Relaxed structures: Pa-3 FeS2(100) on Fm-3m BaTe(100)

4 cells of FeS2(100) on 5 of BaTe(100), with [001] along [01-3]; the film is strained by +3.0% and +3.0% in the plane and −0.7% along its normal. The learned potential PET-MAD placed the film on the substrate, for up to three pairs of terminations. DFT then relaxed up to 6 Å on each side of the interface, with the rest of the substrate held and the rest of the film rigid, and the same atoms of each slab alone.

The interface (30 Ba, 72 Fe, 144 S and 30 Te atoms), relaxed in r2SCAN+rVV10:
276
Lattice="4.9642 9.9285 0 -9.9285 4.9642 0 0 0 57.6" pbc="T T F"
Ba -2.476 2.485 7.341
Te -9.924 4.969 7.261
Te -4.959 4.969 7.261
Te 0.005 4.969 7.261
Ba -7.44 7.449 7.341
Ba -2.476 7.449 7.341
Ba 2.488 7.449 7.341
Te -4.959 9.933 7.261
Te 0.005 9.933 7.261
Ba -2.476 12.414 7.341
Ba -9.922 4.97 10.742
Ba -4.958 4.97 10.742
Ba 0.006 4.97 10.742
Ba -4.958 9.934 10.742
Ba 0.007 9.934 10.742
Te -2.478 2.489 10.763
Te -7.443 7.453 10.763
Te -2.478 7.453 10.763
Te 2.486 7.453 10.763
Te -2.478 12.417 10.763
Te 0 0 14.264
Ba -2.482 2.482 14.264
Te -4.964 4.964 14.264
Te 0 4.964 14.264
Ba -7.446 7.446 14.264
Ba -2.482 7.446 14.264
Ba 2.482 7.446 14.264
Te -4.964 9.928 14.264
Te 0 9.928 14.264
Ba -2.482 12.411 14.264
Ba 0 0 17.774
Te -2.482 2.482 17.774
Ba -4.964 4.964 17.774
Ba 0 4.964 17.774
Te -7.446 7.446 17.774
Te -2.482 7.446 17.774
Te 2.482 7.446 17.774
Ba -4.964 9.928 17.774
Ba 0 9.928 17.774
Te -2.482 12.411 17.774
Ba -2.487 2.479 21.21
Te -4.99 4.983 21.295
Te -0.019 4.989 21.285
Ba 2.48 7.434 21.302
Ba -7.475 7.458 21.307
Ba -2.497 7.465 21.277
Te -4.966 9.941 21.289
Te 0.004 9.914 21.322
Te -4.944 14.853 21.251
Ba -2.454 12.394 21.361
Te -2.46 2.479 24.553
Ba -4.987 14.841 24.701
Ba -0.128 4.99 24.776
Ba -4.984 5.062 24.78
Te 2.567 7.338 24.838
Te -7.674 7.433 24.807
Te -2.578 7.564 24.754
Ba -5.001 9.894 24.793
Ba 0.145 9.949 24.868
Te -2.263 12.453 25.054
S -6.257 6.03 27.614
S -3.885 10.986 27.64
S 1.089 11.639 27.637
S -3.89 14.144 27.611
S -1.32 3.63 27.72
S 1.071 8.611 27.743
S -6.274 9.174 27.696
S -1.243 6.652 27.768
Fe -8.438 6.305 28.25
Fe -2.39 12.536 28.188
Fe -3.477 3.803 28.315
Fe -4.813 7.58 28.308
Fe 2.579 10.089 28.328
Fe -6.006 11.271 28.316
Fe 0.138 5.117 28.402
Fe -1.016 8.765 28.361
S -0.733 1.768 28.709
S -5.722 4.234 28.731
S -3.159 6.052 28.735
S -8.106 8.539 28.734
S -0.71 11.047 28.743
S 1.734 6.725 28.765
S 4.269 8.578 28.766
S -3.245 9.199 28.772
S -3.239 3.024 30.298
S -0.655 4.838 30.342
S -8.199 5.515 30.265
S -5.621 7.322 30.287
S -0.75 7.999 30.33
S 1.815 9.82 30.309
S -5.719 10.486 30.299
S -3.14 12.297 30.253
Fe -1.041 2.641 30.901
Fe -6.006 5.122 30.885
Fe -2.285 6.366 30.908
Fe 1.443 7.612 30.902
Fe -7.245 8.846 30.889
Fe -3.529 10.087 30.89
Fe 0.186 11.338 30.894
Fe -4.77 13.819 30.885
S -3.815 4.741 31.511
S 1.061 5.41 31.526
S -8.773 7.22 31.497
S -3.912 7.89 31.51
S -1.337 9.712 31.518
S 3.54 10.374 31.509
S -6.289 12.192 31.512
S -1.441 12.861 31.491
S -1.329 3.49 32.967
S -6.293 5.973 32.967
S -1.438 6.647 32.967
S 1.153 8.455 32.967
S -6.402 9.129 32.967
S -3.811 10.937 32.967
S 1.044 11.611 32.967
S -3.92 14.094 32.967
Fe -3.528 3.885 33.574
Fe 0.195 5.125 33.575
Fe -8.493 6.367 33.574
Fe -4.77 7.607 33.575
Fe -1.046 8.849 33.574
Fe 2.677 10.089 33.575
Fe -6.01 11.331 33.574
Fe -2.287 12.572 33.575
S -0.764 1.795 34.181
S -5.728 4.277 34.181
S -3.135 6.087 34.182
S 1.718 6.759 34.181
S -8.099 8.569 34.182
S -3.246 9.241 34.181
S -0.653 11.051 34.182
S -5.617 13.533 34.182
S -3.245 3.037 35.641
S -0.653 4.846 35.642
S -8.21 5.519 35.641
S -5.618 7.328 35.642
S -0.763 8.001 35.641
S 1.829 9.81 35.642
S -5.727 10.483 35.641
S -3.135 12.292 35.642
Fe -1.045 2.643 36.249
Fe -6.009 5.125 36.249
Fe -2.285 6.367 36.249
Fe 1.438 7.607 36.249
Fe -7.25 8.849 36.249
Fe -3.527 10.089 36.249
Fe 0.197 11.331 36.249
Fe -4.768 13.813 36.249
S -3.811 4.732 36.856
S 1.044 5.405 36.857
S -8.775 7.214 36.856
S -3.92 7.887 36.857
S -1.329 9.696 36.856
S 3.526 10.369 36.857
S -6.293 12.178 36.856
S -1.438 12.851 36.857
S -1.329 3.49 38.317
S -6.293 5.973 38.317
S -1.438 6.647 38.316
S 1.153 8.455 38.317
S -6.402 9.129 38.316
S -3.811 10.937 38.317
S 1.044 11.611 38.316
S -3.92 14.094 38.316
Fe -3.528 3.885 38.923
Fe 0.195 5.125 38.925
Fe -8.493 6.367 38.923
Fe -4.77 7.607 38.925
Fe -1.046 8.849 38.923
Fe 2.677 10.089 38.925
Fe -6.01 11.331 38.923
Fe -2.287 12.572 38.925
S -0.764 1.795 39.531
S -5.728 4.277 39.531
S -3.135 6.087 39.532
S 1.718 6.759 39.531
S -8.099 8.569 39.532
S -3.246 9.241 39.531
S -0.653 11.051 39.532
S -5.617 13.533 39.532
S -3.245 3.037 40.991
S -0.653 4.846 40.992
S -8.21 5.519 40.991
S -5.618 7.328 40.992
S -0.763 8.001 40.991
S 1.829 9.81 40.992
S -5.727 10.483 40.991
S -3.135 12.292 40.992
Fe -1.045 2.643 41.599
Fe -6.009 5.125 41.599
Fe -2.285 6.367 41.599
Fe 1.438 7.607 41.599
Fe -7.25 8.849 41.599
Fe -3.527 10.089 41.599
Fe 0.197 11.331 41.599
Fe -4.768 13.813 41.599
S -3.811 4.732 42.205
S 1.044 5.405 42.206
S -8.775 7.214 42.205
S -3.92 7.887 42.206
S -1.329 9.696 42.205
S 3.526 10.369 42.206
S -6.293 12.178 42.205
S -1.438 12.851 42.206
S -1.329 3.49 43.666
S -6.293 5.973 43.666
S -1.438 6.647 43.666
S 1.153 8.455 43.666
S -6.402 9.129 43.666
S -3.811 10.937 43.666
S 1.044 11.611 43.666
S -3.92 14.094 43.666
Fe -3.528 3.885 44.273
Fe 0.195 5.125 44.274
Fe -8.493 6.367 44.273
Fe -4.77 7.607 44.274
Fe -1.046 8.849 44.273
Fe 2.677 10.089 44.274
Fe -6.01 11.331 44.273
Fe -2.287 12.572 44.274
S -0.764 1.795 44.88
S -5.728 4.277 44.88
S -3.135 6.087 44.881
S 1.718 6.759 44.88
S -8.099 8.569 44.881
S -3.246 9.241 44.88
S -0.653 11.051 44.881
S -5.617 13.533 44.881
S -3.243 3.017 46.327
S -0.671 4.833 46.327
S -8.207 5.499 46.327
S -5.635 7.315 46.327
S -0.761 7.981 46.327
S 1.811 9.797 46.327
S -5.725 10.463 46.327
S -3.153 12.28 46.327
Fe -1.048 2.635 46.93
Fe -6.012 5.117 46.93
Fe -2.292 6.361 46.931
Fe 1.435 7.599 46.93
Fe -7.256 8.843 46.931
Fe -3.53 10.081 46.93
Fe 0.19 11.325 46.931
Fe -4.774 13.807 46.931
S -3.813 4.738 47.519
S 1.048 5.41 47.517
S -8.777 7.22 47.519
S -3.917 7.892 47.517
S -1.331 9.702 47.519
S 3.53 10.374 47.517
S -6.295 12.184 47.519
S -1.434 12.856 47.517
S -1.325 3.534 49.081
S -6.29 6.016 49.081
S -1.406 6.677 49.079
S 1.157 8.498 49.081
S -6.37 9.159 49.079
S -3.808 10.98 49.081
S 1.077 11.641 49.079
S -3.888 14.123 49.079
Fe -3.556 3.979 49.48
Fe 0.288 5.158 49.48
Fe -8.52 6.461 49.48
Fe -4.676 7.64 49.48
Fe -1.074 8.943 49.48
Fe 2.77 10.122 49.48
Fe -6.038 11.425 49.48
Fe -2.194 12.604 49.48
S -0.734 1.739 50.16
S 1.766 3.593 50.163
S -5.699 4.221 50.16
S -3.199 6.075 50.163
S 1.748 6.703 50.16
S 4.248 8.557 50.163
S -3.217 9.185 50.16
S -0.716 11.039 50.163

The strained slab of Pa-3 FeS2(100) alone (72 Fe and 144 S atoms), relaxed in r2SCAN+rVV10:
216
Lattice="4.9642 9.9285 0 -9.9285 4.9642 0 0 0 35.84" pbc="T T F"
S -1.363 3.584 6.648
S -6.327 6.067 6.648
S -1.376 6.694 6.648
S 1.119 8.549 6.648
S -6.34 9.176 6.648
S -3.845 11.031 6.648
S 1.106 11.658 6.648
S -3.858 14.14 6.648
Fe -3.509 3.804 7.319
Fe 0.088 5.109 7.319
Fe -8.473 6.287 7.319
Fe -4.876 7.591 7.319
Fe -1.027 8.768 7.319
Fe 2.57 10.073 7.319
Fe -5.991 11.251 7.319
Fe -2.394 12.555 7.319
S -0.777 1.774 7.743
S 1.789 3.594 7.743
S -5.741 4.257 7.743
S -3.175 6.076 7.743
S 1.705 6.739 7.743
S 4.271 8.559 7.743
S -3.259 9.221 7.743
S -0.694 11.04 7.743
S -3.253 3.039 9.296
S -0.678 4.854 9.296
S -8.217 5.521 9.295
S -5.642 7.336 9.295
S -0.771 8.003 9.296
S 1.804 9.818 9.296
S -5.735 10.486 9.295
S -3.16 12.3 9.295
Fe -1.06 2.653 9.891
Fe -6.024 5.135 9.891
Fe -2.303 6.377 9.891
Fe 1.423 7.617 9.891
Fe -7.267 8.859 9.891
Fe -3.542 10.099 9.891
Fe 0.179 11.341 9.891
Fe -4.785 13.823 9.891
S 1.134 2.269 10.508
S -3.83 4.751 10.508
S 1.037 5.419 10.508
S 3.616 7.233 10.508
S -3.927 7.902 10.508
S -1.348 9.715 10.508
S 3.519 10.384 10.508
S -1.445 12.866 10.508
S -1.345 3.499 11.965
S -6.309 5.981 11.965
S -1.454 6.656 11.964
S 1.137 8.463 11.965
S -6.419 9.138 11.964
S -3.827 10.945 11.965
S 1.028 11.62 11.964
S -3.936 14.102 11.964
Fe -3.545 3.893 12.571
Fe 0.178 5.134 12.573
Fe -8.509 6.376 12.571
Fe -4.786 7.616 12.573
Fe -1.062 8.858 12.571
Fe 2.661 10.098 12.573
Fe -6.027 11.34 12.571
Fe -2.304 12.58 12.573
S -0.78 1.804 13.179
S -5.744 4.286 13.179
S -3.151 6.095 13.18
S 1.702 6.768 13.179
S -8.115 8.577 13.18
S -3.262 9.25 13.179
S -0.669 11.059 13.18
S -5.633 13.541 13.18
S -3.262 3.046 14.639
S -0.67 4.854 14.64
S -8.226 5.528 14.639
S -5.634 7.336 14.64
S -0.779 8.01 14.639
S 1.812 9.818 14.64
S -5.744 10.492 14.639
S -3.152 12.3 14.64
Fe -1.061 2.651 15.247
Fe -6.025 5.134 15.247
Fe -2.302 6.375 15.247
Fe 1.421 7.616 15.247
Fe -7.266 8.858 15.247
Fe -3.543 10.098 15.247
Fe 0.18 11.34 15.247
Fe -4.784 13.822 15.247
S -3.827 4.741 15.853
S 1.028 5.414 15.854
S -8.791 7.223 15.853
S -3.936 7.896 15.854
S -1.345 9.705 15.853
S 3.51 10.378 15.854
S -6.309 12.187 15.853
S -1.454 12.86 15.854
S -1.345 3.499 17.314
S -6.309 5.981 17.314
S -1.454 6.656 17.314
S 1.137 8.463 17.314
S -6.419 9.138 17.314
S -3.827 10.945 17.314
S 1.028 11.62 17.314
S -3.936 14.102 17.314
Fe -3.545 3.893 17.921
Fe 0.178 5.134 17.922
Fe -8.509 6.376 17.921
Fe -4.786 7.616 17.922
Fe -1.062 8.858 17.921
Fe 2.661 10.098 17.922
Fe -6.027 11.34 17.921
Fe -2.304 12.58 17.922
S -0.78 1.804 18.529
S -5.744 4.286 18.529
S -3.151 6.095 18.529
S 1.702 6.768 18.529
S -8.115 8.577 18.529
S -3.262 9.25 18.529
S -0.669 11.059 18.529
S -5.633 13.541 18.529
S -3.262 3.046 19.989
S -0.67 4.854 19.989
S -8.226 5.528 19.989
S -5.634 7.336 19.989
S -0.779 8.01 19.989
S 1.812 9.818 19.989
S -5.744 10.492 19.989
S -3.152 12.3 19.989
Fe -1.061 2.651 20.596
Fe -6.025 5.134 20.596
Fe -2.302 6.375 20.596
Fe 1.421 7.616 20.596
Fe -7.266 8.858 20.596
Fe -3.543 10.098 20.596
Fe 0.18 11.34 20.596
Fe -4.784 13.822 20.596
S -3.827 4.741 21.203
S 1.028 5.414 21.204
S -8.791 7.223 21.203
S -3.936 7.896 21.204
S -1.345 9.705 21.203
S 3.51 10.378 21.204
S -6.309 12.187 21.203
S -1.454 12.86 21.204
S -1.345 3.499 22.664
S -6.309 5.981 22.664
S -1.454 6.656 22.663
S 1.137 8.463 22.664
S -6.419 9.138 22.663
S -3.827 10.945 22.664
S 1.028 11.62 22.663
S -3.936 14.102 22.663
Fe -3.545 3.893 23.27
Fe 0.178 5.134 23.272
Fe -8.509 6.376 23.27
Fe -4.786 7.616 23.272
Fe -1.062 8.858 23.27
Fe 2.661 10.098 23.272
Fe -6.027 11.34 23.27
Fe -2.304 12.58 23.272
S -0.78 1.804 23.878
S -5.744 4.286 23.878
S -3.151 6.095 23.879
S 1.702 6.768 23.878
S -8.115 8.577 23.879
S -3.262 9.25 23.878
S -0.669 11.059 23.879
S -5.633 13.541 23.879
S -3.259 3.025 25.324
S -0.687 4.842 25.325
S -8.223 5.507 25.324
S -5.651 7.324 25.325
S -0.777 7.989 25.324
S 1.795 9.806 25.325
S -5.741 10.471 25.324
S -3.169 12.288 25.325
Fe -1.064 2.643 25.927
Fe -6.028 5.125 25.927
Fe -2.308 6.369 25.929
Fe 1.418 7.608 25.927
Fe -7.272 8.851 25.929
Fe -3.546 10.09 25.927
Fe 0.174 11.333 25.929
Fe -4.79 13.815 25.929
S -3.829 4.746 26.516
S 1.032 5.418 26.515
S -8.793 7.228 26.516
S -3.933 7.9 26.515
S -1.347 9.71 26.516
S 3.514 10.382 26.515
S -6.311 12.192 26.516
S -1.451 12.864 26.515
S -1.342 3.543 28.078
S -6.306 6.025 28.078
S -1.422 6.686 28.077
S 1.141 8.507 28.078
S -6.386 9.168 28.077
S -3.824 10.989 28.078
S 1.06 11.65 28.077
S -3.904 14.132 28.077
Fe -3.572 3.987 28.478
Fe 0.272 5.167 28.477
Fe -8.537 6.469 28.478
Fe -4.692 7.649 28.477
Fe -1.09 8.951 28.478
Fe 2.754 10.131 28.477
Fe -6.054 11.433 28.478
Fe -2.21 12.613 28.477
S -0.751 1.747 29.158
S 1.749 3.602 29.16
S -5.715 4.229 29.158
S -3.215 6.084 29.16
S 1.732 6.712 29.158
S 4.232 8.566 29.16
S -3.233 9.194 29.158
S -0.733 11.048 29.16
